Relaxed structures from a DFT study of SiCl2I adsorbed on Si-terminated ZrSi2(021) (axes c < a < b)

They can include metastable forms and reference structures, such as a clean host or a free molecule. Learned potentials proposed many of the starting structures, and made any amorphous part.

A slab (Cl2ISi37Zr18), relaxed in rev-vdW-DF2 with the first 30 atoms held:
58
Lattice="9.9472 0 0 -3.7619 9.2084 0 0 0 25" pbc="T T F"
Si 2.498 0.55 6
Si 4.559 3.619 6
Si 6.621 6.689 6
Si 7.399 1.712 6.352
Si -0.487 4.781 6.352
Si 1.575 7.851 6.352
Zr 9.669 0.187 7.045
Zr 1.783 3.256 7.045
Zr 3.845 6.326 7.045
Zr 4.782 1.242 7.301
Zr 6.844 4.311 7.301
Zr -1.041 7.381 7.301
Si -0.833 2.787 7.994
Si 1.229 5.856 7.994
Si 3.291 8.926 7.994
Si 2.007 0.879 8.345
Si 4.068 3.949 8.345
Si 6.13 7.018 8.345
Si 5.917 2.707 9.291
Si -1.969 5.777 9.291
Si 0.093 8.846 9.291
Si 8.756 0.8 9.642
Si 0.871 3.869 9.642
Si 2.932 6.939 9.642
Zr 3.141 2.345 10.335
Zr 5.202 5.414 10.335
Zr -2.683 8.484 10.335
Zr 6.14 0.33 10.591
Zr 8.202 3.4 10.591
Zr 0.316 6.469 10.591
Si 0.502 1.877 11.267
Si 2.566 4.957 11.308
Si 4.636 8.029 11.27
Si 5.427 3.042 11.637
Si -2.473 6.125 11.659
Si -0.421 9.175 11.652
Si 7.236 1.824 12.59
Si -0.634 4.897 12.586
Si 1.415 7.943 12.581
Si 2.221 2.898 13.012
Si 4.345 6.049 13.035
Si -3.565 9.081 12.97
Zr 4.577 1.359 13.594
Zr 6.659 4.459 13.623
Zr -1.262 7.529 13.652
Zr -0.396 2.486 13.867
Zr 1.666 5.569 13.917
Zr 3.736 8.637 13.862
Si 3.982 3.974 14.305
Si 1.794 0.958 14.53
Si 5.98 7.202 14.539
Si 7.01 1.969 14.928
Si -0.875 5.02 14.917
Si 1.204 8.14 14.909
Si 3.699 4.129 16.591
Cl 2.062 5.443 16.896
Cl 3.221 2.402 17.623
I 5.695 5.085 17.709

A slab (Cl2ISi37Zr18), relaxed in rev-vdW-DF2 with the first 30 atoms held:
58
Lattice="9.9472 0 0 -3.7619 9.2084 0 0 0 25" pbc="T T F"
Si 2.498 0.55 6
Si 4.559 3.619 6
Si 6.621 6.689 6
Si 7.399 1.712 6.352
Si -0.487 4.781 6.352
Si 1.575 7.851 6.352
Zr 9.669 0.187 7.045
Zr 1.783 3.256 7.045
Zr 3.845 6.326 7.045
Zr 4.782 1.242 7.301
Zr 6.844 4.311 7.301
Zr -1.041 7.381 7.301
Si -0.833 2.787 7.994
Si 1.229 5.856 7.994
Si 3.291 8.926 7.994
Si 2.007 0.879 8.345
Si 4.068 3.949 8.345
Si 6.13 7.018 8.345
Si 5.917 2.707 9.291
Si -1.969 5.777 9.291
Si 0.093 8.846 9.291
Si 8.756 0.8 9.642
Si 0.871 3.869 9.642
Si 2.932 6.939 9.642
Zr 3.141 2.345 10.335
Zr 5.202 5.414 10.335
Zr -2.683 8.484 10.335
Zr 6.14 0.33 10.591
Zr 8.202 3.4 10.591
Zr 0.316 6.469 10.591
Si 0.514 1.886 11.265
Si 2.559 4.946 11.259
Si 4.632 8.024 11.278
Si 5.398 3.044 11.652
Si -2.457 6.127 11.659
Si -0.435 9.187 11.68
Si 7.231 1.819 12.574
Si -0.653 4.899 12.591
Si 1.399 7.972 12.592
Si 2.254 2.967 12.951
Si 4.264 5.956 12.978
Si -3.531 9.121 13.038
Zr 4.556 1.404 13.647
Zr 6.635 4.429 13.612
Zr -1.234 7.532 13.741
Zr 3.726 8.642 13.816
Zr -0.391 2.491 13.855
Zr 1.665 5.565 13.87
Si 5.97 7.044 14.286
Si 1.872 1.107 14.524
Si 3.857 4.033 14.525
Si 7.03 1.961 14.907
Si -0.862 5 14.93
Si 1.256 8.118 14.934
Si 5.838 7.178 16.589
I -1.693 7.875 17.006
Cl 4.595 8.611 17.435
Cl 5.543 5.438 17.663

A slab (Cl2ISi37Zr18), relaxed in rev-vdW-DF2 with the first 30 atoms held:
58
Lattice="9.9472 0 0 -3.7619 9.2084 0 0 0 25" pbc="T T F"
Si 2.498 0.55 6
Si 4.559 3.619 6
Si 6.621 6.689 6
Si 7.399 1.712 6.352
Si -0.487 4.781 6.352
Si 1.575 7.851 6.352
Zr 9.669 0.187 7.045
Zr 1.783 3.256 7.045
Zr 3.845 6.326 7.045
Zr 4.782 1.242 7.301
Zr 6.844 4.311 7.301
Zr -1.041 7.381 7.301
Si -0.833 2.787 7.994
Si 1.229 5.856 7.994
Si 3.291 8.926 7.994
Si 2.007 0.879 8.345
Si 4.068 3.949 8.345
Si 6.13 7.018 8.345
Si 5.917 2.707 9.291
Si -1.969 5.777 9.291
Si 0.093 8.846 9.291
Si 8.756 0.8 9.642
Si 0.871 3.869 9.642
Si 2.932 6.939 9.642
Zr 3.141 2.345 10.335
Zr 5.202 5.414 10.335
Zr -2.683 8.484 10.335
Zr 6.14 0.33 10.591
Zr 8.202 3.4 10.591
Zr 0.316 6.469 10.591
Si 0.515 1.901 11.271
Si 2.559 4.951 11.287
Si 4.631 8.036 11.256
Si 5.437 3.012 11.632
Si -2.434 6.107 11.648
Si -0.391 9.181 11.649
Si 7.256 1.785 12.585
Si -0.608 4.878 12.583
Si 1.449 7.938 12.567
Si 2.206 2.886 13.013
Si 4.27 5.994 12.951
Si -3.511 9.148 13.009
Zr 4.576 1.359 13.639
Zr 6.679 4.406 13.581
Zr -1.193 7.533 13.638
Zr 3.754 8.6 13.829
Zr -0.397 2.486 13.87
Zr 1.665 5.56 13.895
Si 6.124 7.033 14.163
Si 4.038 4.006 14.349
Si 1.846 1.002 14.59
Si 7.021 1.941 14.928
Si -0.885 5.013 14.917
Si 1.219 8.118 14.895
Si 3.97 4.998 16.415
I 4.826 7.606 16.57
Cl 1.936 5.319 16.911
Cl 4.851 4.185 18.103

A slab (Cl2ISi37Zr18), relaxed in rev-vdW-DF2 with the first 30 atoms held:
58
Lattice="9.9472 0 0 -3.7619 9.2084 0 0 0 25" pbc="T T F"
Si 2.498 0.55 6
Si 4.559 3.619 6
Si 6.621 6.689 6
Si 7.399 1.712 6.352
Si -0.487 4.781 6.352
Si 1.575 7.851 6.352
Zr 9.669 0.187 7.045
Zr 1.783 3.256 7.045
Zr 3.845 6.326 7.045
Zr 4.782 1.242 7.301
Zr 6.844 4.311 7.301
Zr -1.041 7.381 7.301
Si -0.833 2.787 7.994
Si 1.229 5.856 7.994
Si 3.291 8.926 7.994
Si 2.007 0.879 8.345
Si 4.068 3.949 8.345
Si 6.13 7.018 8.345
Si 5.917 2.707 9.291
Si -1.969 5.777 9.291
Si 0.093 8.846 9.291
Si 8.756 0.8 9.642
Si 0.871 3.869 9.642
Si 2.932 6.939 9.642
Zr 3.141 2.345 10.335
Zr 5.202 5.414 10.335
Zr -2.683 8.484 10.335
Zr 6.14 0.33 10.591
Zr 8.202 3.4 10.591
Zr 0.316 6.469 10.591
Si 0.507 1.887 11.318
Si 2.574 4.962 11.27
Si 4.627 8.018 11.27
Si -0.4 9.177 11.635
Si 5.417 3.057 11.654
Si -2.481 6.107 11.653
Si 7.254 1.826 12.582
Si -0.647 4.872 12.582
Si 1.412 7.96 12.587
Si 2.284 2.982 13.029
Si 4.325 6.003 12.985
Si -3.596 9.036 13.028
Zr 4.597 1.388 13.6
Zr -1.246 7.497 13.599
Zr 6.627 4.457 13.653
Zr -0.4 2.496 13.936
Zr 1.674 5.566 13.863
Zr 3.727 8.623 13.863
Si 1.934 0.927 14.326
Si 3.911 4.116 14.546
Si 5.916 7.1 14.546
Si 6.994 1.947 14.909
Si -0.858 5.068 14.909
Si 1.189 8.11 14.923
Si 1.907 0.941 16.64
I -0.117 2.312 17.225
Cl 3.551 1.824 17.545
Cl -2.064 8.298 17.547
